Relaxed surfaces of U2SiSb (C2/m)

Miller indices refer to the conventional cell with roughly a = 22.6 Å, b = 4.1 Å, c = 4.5 Å, beta = 96.0°. A slab's termination, or an adsorbate's site, needn't be the most stable one. Unless it was free, the lattice is the bulk crystal's, which may come from another functional.

A (100) slab (2 Sb, 2 Si and 4 U atoms), relaxed in RPBE:
8
Lattice="4.1124 0 0 0 4.4561 0 0 0 23.8187" pbc="T T F"
Sb 0 1.739 7.534
U 2.056 3.97 8.19
U 0 1.582 10.787
Si 2.056 3.691 10.987
Si 2.056 0.667 12.833
U 0 2.776 13.034
U 2.056 0.388 15.63
Sb 0 2.62 16.287

A (100) slab with H added as an adsorbate (1 H, 4 Sb, 4 Si and 8 U atoms, net moment 0.8 μB), relaxed in RPBE with the first 8 atoms held:
17
Lattice="4.1124 4.4561 0 -4.1124 4.4561 0 0 0 23.8187" pbc="T T F"
Sb 0 1.739 6.284
Sb 0 6.195 6.284
U -2.056 3.97 6.94
U 2.056 3.97 6.94
U 0 1.582 9.537
U 0 6.038 9.537
Si -2.056 3.691 9.737
Si 2.056 3.691 9.737
Si -2.056 5.192 11.545
Si 2.056 5.066 11.574
U -0.063 2.776 11.816
U 0.063 7.232 11.816
H -2.056 2.793 13.154
U -2.056 4.825 14.331
U 2.056 5.159 14.357
Sb 0.152 2.771 15.09
Sb -0.152 7.227 15.09

A (100) slab with H added as an adsorbate (1 H, 4 Sb, 4 Si and 8 U atoms, net moment 1 μB), relaxed in RPBE with the first 8 atoms held:
17
Lattice="4.1124 4.4561 0 -4.1124 4.4561 0 0 0 23.8187" pbc="T T F"
Sb 0 1.739 6.284
Sb 0 6.195 6.284
U -2.056 3.97 6.94
U 2.056 3.97 6.94
U 0 1.582 9.537
U 0 6.038 9.537
Si -2.056 3.691 9.737
Si 2.056 3.691 9.737
Si -2.056 5.112 11.611
Si 2.056 5.122 11.584
U 0.005 2.774 11.768
U -0.005 7.23 11.768
U 2.056 4.851 14.386
U -2.056 4.838 14.496
Sb 0.007 2.616 14.997
Sb -0.007 7.072 14.997
H -2.054 5.283 16.458

A (100) slab with CO added as an adsorbate (1 C, 1 O, 4 Sb, 4 Si and 8 U atoms), relaxed in RPBE with the first 8 atoms held:
18
Lattice="4.1124 4.4561 0 -4.1124 4.4561 0 0 0 23.8187" pbc="T T F"
Sb 0 1.739 6.284
Sb 0 6.195 6.284
U -2.056 3.97 6.94
U 2.056 3.97 6.94
U 0 1.582 9.537
U 0 6.038 9.537
Si -2.056 3.691 9.737
Si 2.056 3.691 9.737
Si -2.056 5.113 11.601
Si 2.056 5.122 11.584
U 0.001 2.775 11.771
U -0.001 7.231 11.771
U 2.056 4.834 14.378
U -2.055 4.833 14.482
Sb -0.007 2.613 15.041
Sb 0.007 7.07 15.041
C -2.053 5.094 16.978
O -2.051 5.193 18.127
